Relaxed surfaces of Hf2Cu2Ga3 (Cmcm)

Miller indices refer to the conventional cell with roughly a = 4.1 Å, b = 17.5 Å, c = 6.4 Å. A slab's termination, or an adsorbate's site, needn't be the most stable one. Unless it was free, the lattice is the bulk crystal's, which may come from another functional.

A (010) slab (8 Cu, 12 Ga and 8 Hf atoms), relaxed in r2SCAN:
28
Lattice="4.0127 0 0 0 6.4379 0 0 0 30.8004" pbc="T T F"
Ga 2.006 3.527 7.676
Ga 2.006 6.13 7.676
Hf 0 1.609 7.977
Hf 0 4.828 9.262
Cu 2.006 0.362 10.053
Cu 2.006 2.857 10.053
Ga 0 1.609 10.68
Ga 2.006 4.828 11.527
Cu 0 3.6 12.023
Cu 0 6.057 12.023
Hf 2.006 1.609 12.731
Ga 0 0.379 14.27
Ga 0 2.84 14.27
Hf 2.006 4.828 14.619
Hf 2.006 1.609 16.182
Ga 0 3.598 16.53
Ga 0 6.059 16.53
Hf 2.006 4.828 18.069
Cu 0 0.381 18.777
Cu 0 2.838 18.777
Ga 2.006 1.609 19.274
Ga 0 4.828 20.121
Cu 2.006 3.581 20.748
Cu 2.006 6.076 20.748
Hf 0 1.609 21.538
Hf 0 4.828 22.824
Ga 2.006 0.308 23.125
Ga 2.006 2.911 23.125

A (112) slab (20 Cu, 30 Ga and 20 Hf atoms), relaxed in r2SCAN:
70
Lattice="8.8728 0 0 -1.8148 10.1273 0 0 0 26.417" pbc="T T F"
Ga 7.354 3.818 7.578
Cu 4.243 8.306 7.669
Ga 5.208 0.377 7.761
Ga -0.354 9.408 7.905
Cu 5.259 2.752 8.036
Hf 5.346 5.494 8.105
Ga 6.546 8.078 8.137
Hf 8.042 0.909 8.338
Cu 2.934 4.232 8.345
Ga 0.658 3.428 8.495
Ga 2.747 6.613 8.539
Hf -0.182 6.201 8.568
Hf 2.707 1.484 8.778
Cu 1.823 8.889 8.753
Cu 5.14 1.17 10.071
Ga 4.388 3.46 10.174
Ga 6.413 6.677 10.294
Hf 4.417 8.625 10.332
Cu 4.174 5.835 10.506
Ga 0.657 1.967 10.582
Hf 7.261 3.906 10.603
Cu 1.9 7.324 10.763
Hf -1.107 9.217 10.817
Ga 7.333 1.06 10.949
Hf 1.701 4.522 11.03
Ga 1.766 9.718 11.139
Ga -0.281 6.521 11.261
Cu 2.9 1.931 11.478
Cu 4.16 4.179 12.484
Ga 3.359 6.458 12.627
Ga 5.478 9.601 12.797
Hf 5.329 1.507 12.854
Cu 3.237 8.829 12.988
Ga -0.231 4.94 13.121
Hf 6.294 6.922 13.105
Hf -0.144 2.13 13.312
Ga 6.382 4.112 13.296
Cu 2.913 0.223 13.429
Hf 0.822 7.545 13.563
Ga -1.142 9.578 13.62
Ga 2.792 2.594 13.79
Cu 1.991 4.873 13.933
Cu 3.251 7.121 14.939
Ga 6.431 2.531 15.156
Ga 2.57 9.461 15.278
Hf 4.45 4.53 15.387
Ga -1.182 7.992 15.468
Hf 5.443 9.962 15.6
Cu 4.251 1.728 15.654
Hf 7.763 5.146 15.814
Ga 5.493 7.085 15.835
Cu 1.976 3.217 15.911
Hf 1.734 0.427 16.085
Ga -0.263 2.375 16.123
Ga 1.763 5.592 16.243
Cu 1.011 7.882 16.346
Hf 3.444 7.569 17.64
Cu 4.328 0.163 17.664
Hf 6.333 2.851 17.849
Ga 3.404 2.439 17.878
Ga 5.492 5.624 17.922
Cu 3.216 4.82 18.072
Hf 6.982 8.143 18.079
Ga 8.478 0.974 18.28
Hf 0.805 3.558 18.312
Cu 0.892 6.3 18.381
Ga 4.69 9.771 18.512
Cu 1.908 0.746 18.748
Ga 0.942 8.675 18.656
Ga 7.669 5.234 18.839

A (001) slab (8 Cu, 12 Ga and 8 Hf atoms), relaxed in r2SCAN:
28
Lattice="4.0127 0 0 -2.0064 8.643 0 0 0 27.2281" pbc="T T F"
Ga 2.006 0.873 7.59
Cu 0 6.636 8.005
Ga 2.006 5.064 8.497
Hf 0 2.658 8.868
Hf 2.006 8.116 8.945
Cu 0 5.202 9.977
Ga 2.006 1.241 10.148
Cu 2.006 3.61 10.564
Ga 0 7.5 10.787
Ga 0 3.708 11.948
Hf 0 0.729 12.064
Hf 2.006 5.971 12.069
Cu 2.006 3.441 13.263
Ga 0 7.486 13.267
Ga 2.006 1.157 13.961
Cu 0 5.202 13.965
Hf 0 2.672 15.159
Hf 2.006 7.914 15.165
Ga 2.006 4.935 15.28
Ga 2.006 1.143 16.441
Cu 0 5.033 16.664
Ga 0 7.401 17.08
Cu 2.006 3.441 17.252
Hf 0 0.527 18.283
Hf 2.006 5.985 18.36
Ga 0 3.579 18.731
Cu 2.006 2.007 19.223
Ga 0 7.77 19.638

A (021) slab (8 Cu, 12 Ga and 8 Hf atoms), relaxed in r2SCAN with the first 11 atoms held:
28
Lattice="4.0127 0 0 -2.0064 10.7772 0 0 0 24.7694" pbc="T T F"
Hf 2.006 3.799 10.698
Ga 0 5.795 10.745
Cu 2.006 0.998 11.182
Ga 0 2.013 12.029
Ga 0 9.537 11.972
Hf 2.006 7.297 12.106
Cu 0 4.398 12.663
Cu 2.006 2.534 13.244
Hf 2.006 10.411 13.8
Ga 2.006 4.918 13.878
Ga 0 8.171 13.935
Cu 0 0.138 7.692
Cu 0 9.521 8.099
Ga 0 4.487 8.567
Ga 2.006 1.155 8.695
Hf 2.006 6.473 8.861
Cu 0 2.159 9.53
Ga 0 8.059 9.955
Hf 2.006 10.098 10.11
Cu 0 5.924 14.619
Ga 2.006 1.073 15.098
Hf 0 3.097 15.245
Hf 2.006 7.567 15.752
Ga 0 9.554 16.173
Cu 2.006 4.852 16.392
Hf 0 0.565 17.011
Ga 0 6.009 17.068
Ga 2.006 2.506 17.266

A (041) slab (12 Cu, 18 Ga and 12 Hf atoms), relaxed in r2SCAN with the first 16 atoms held:
42
Lattice="4.0127 0 0 -2.0064 15.5077 0 0 0 25.2036" pbc="T T F"
Hf 0 0.922 10.527
Hf 0 4.423 11.088
Hf 0 8.191 11.251
Cu 2.006 10.182 11.753
Ga 2.006 6.292 11.872
Ga 2.006 2.356 11.961
Cu 0 13.881 12.018
Ga 0 11.421 12.213
Ga 2.006 14.777 12.99
Ga 2.006 8.335 13.243
Cu 2.006 12.317 13.186
Ga 2.006 4.398 13.332
Cu 2.006 0.509 13.451
Hf 0 2.5 13.953
Hf 0 6.268 14.116
Hf 0 9.768 14.676
Hf 2.006 14.514 7.792
Ga 2.006 0.96 7.918
Hf 0 3.002 7.932
Ga 0 12.601 8.145
Cu 2.006 4.764 8.486
Ga 0 5.959 8.506
Cu 0 8.385 8.659
Ga 2.006 9.52 9.41
Cu 2.006 7.032 9.484
Ga 2.006 2.783 9.673
Cu 0 10.738 9.811
Ga 0 14.639 9.755
Hf 2.006 12.666 10.289
Hf 0 13.532 14.914
Ga 2.006 11.56 15.449
Cu 2.006 15.461 15.393
Ga 2.006 7.908 15.53
Cu 2.006 3.658 15.72
Ga 2.006 1.171 15.794
Cu 0 2.306 16.545
Ga 0 4.732 16.698
Cu 2.006 5.927 16.718
Ga 2.006 13.597 17.058
Hf 0 7.689 17.272
Ga 2.006 9.731 17.285
Hf 0 11.685 17.412

A (061) slab (16 Cu, 24 Ga and 16 Hf atoms), relaxed in r2SCAN with the first 26 atoms held:
56
Lattice="4.0127 0 0 -2.0064 21.1595 0 0 0 25.2689" pbc="T T F"
Cu 2.006 17.72 10.611
Hf 2.006 11.982 10.821
Ga 0 2.721 10.885
Cu 0 14.03 10.978
Ga 2.006 15.329 11.221
Hf 2.006 4.696 11.34
Hf 2.006 8.241 11.299
Ga 0 18.768 11.418
Cu 2.006 20.067 11.662
Hf 2.006 0.955 11.818
Ga 0 10.216 11.754
Cu 0 16.377 12.028
Ga 0 6.352 12.51
Ga 0 12.462 12.759
Cu 0 2.437 13.241
Ga 0 8.597 13.515
Hf 2.006 17.858 13.45
Cu 0 19.906 13.607
Ga 0 0.046 13.851
Hf 2.006 14.117 13.929
Ga 2.006 3.485 14.048
Hf 2.006 10.572 13.97
Cu 0 4.784 14.291
Hf 2.006 6.832 14.448
Ga 0 16.092 14.384
Cu 2.006 1.093 14.658
Ga 0 0.35 7.437
Ga 2.006 18.031 8.088
Cu 2.007 11.868 8.214
Hf 2.006 6.331 8.449
Ga 2.006 9.411 8.547
Ga 0.001 4.251 8.741
Ga 0 13.149 8.69
Hf 2.007 2.15 8.783
Cu 0 8.218 8.815
Hf 0 19.893 8.861
Cu 2.007 14.416 8.965
Cu 0 10.674 9.227
Hf 0 16.362 9.232
Ga 0 0.436 9.899
Ga 0 6.346 10.183
Ga 0 12.467 15.086
Ga 0 18.378 15.37
Hf 0 2.452 16.037
Cu 0 8.14 16.041
Cu 2.006 4.398 16.304
Hf 2.006 20.08 16.408
Cu 0 10.595 16.454
Ga -0.001 14.563 16.528
Hf 2.005 16.664 16.485
Ga 0 5.664 16.579
Ga 2.006 9.402 16.722
Hf 2.006 12.482 16.82
Cu 2.006 6.945 17.055
Ga 2.006 0.783 17.181
Ga 0 18.464 17.832

A (150) slab (16 Cu, 24 Ga and 16 Hf atoms), relaxed in r2SCAN:
56
Lattice="6.4379 0 0 0 13.2416 0 0 0 25.5625" pbc="T T F"
Cu 6.144 10.274 7.94
Ga 3.789 10.359 7.895
Ga 6.162 5.132 8.335
Ga 3.535 5.152 8.301
Hf 4.89 7.759 8.415
Cu 4.881 12.531 8.367
Hf 4.835 2.744 8.602
Ga 1.44 8.714 8.892
Ga 0.372 0.78 9.043
Ga 2.896 0.764 9.049
Hf 1.619 11.526 9.446
Hf 1.644 3.476 9.591
Cu 2.83 6.868 9.882
Cu 0.327 6.793 10.007
Cu 3.467 9.437 10.155
Cu 5.92 9.631 10.261
Hf 4.793 4.785 10.968
Hf 4.851 12.744 10.974
Ga 3.603 2.13 11.061
Ga 6.089 2.168 11.058
Ga 4.805 7.73 11.244
Ga 1.661 5.546 11.619
Ga 0.406 10.998 11.921
Ga 2.87 10.973 11.889
Hf 1.575 8.437 11.971
Hf 1.61 0.464 12.054
Cu 2.856 3.702 12.667
Cu 0.334 3.762 12.711
Cu 6.104 6.44 12.851
Cu 3.582 6.499 12.895
Hf 4.828 9.737 13.509
Hf 4.863 1.764 13.592
Ga 6.032 12.445 13.642
Ga 3.568 12.47 13.674
Ga 4.777 4.655 13.944
Ga 1.633 2.472 14.319
Ga 0.348 8.033 14.504
Ga 2.835 8.071 14.501
Hf 1.644 5.416 14.594
Hf 1.587 10.699 14.589
Cu 0.517 0.571 15.301
Cu 2.971 0.765 15.408
Cu 6.111 3.408 15.556
Cu 3.608 3.333 15.68
Hf 4.794 6.726 15.971
Hf 4.819 11.917 16.116
Ga 3.542 9.438 16.514
Ga 6.066 9.422 16.519
Ga 4.998 1.487 16.67
Hf 1.602 7.458 16.96
Hf 1.548 2.443 17.147
Ga 0.276 5.07 17.227
Cu 1.557 10.912 17.195
Ga 2.903 5.049 17.261
Cu 0.294 13.169 17.623
Ga 2.649 13.084 17.667
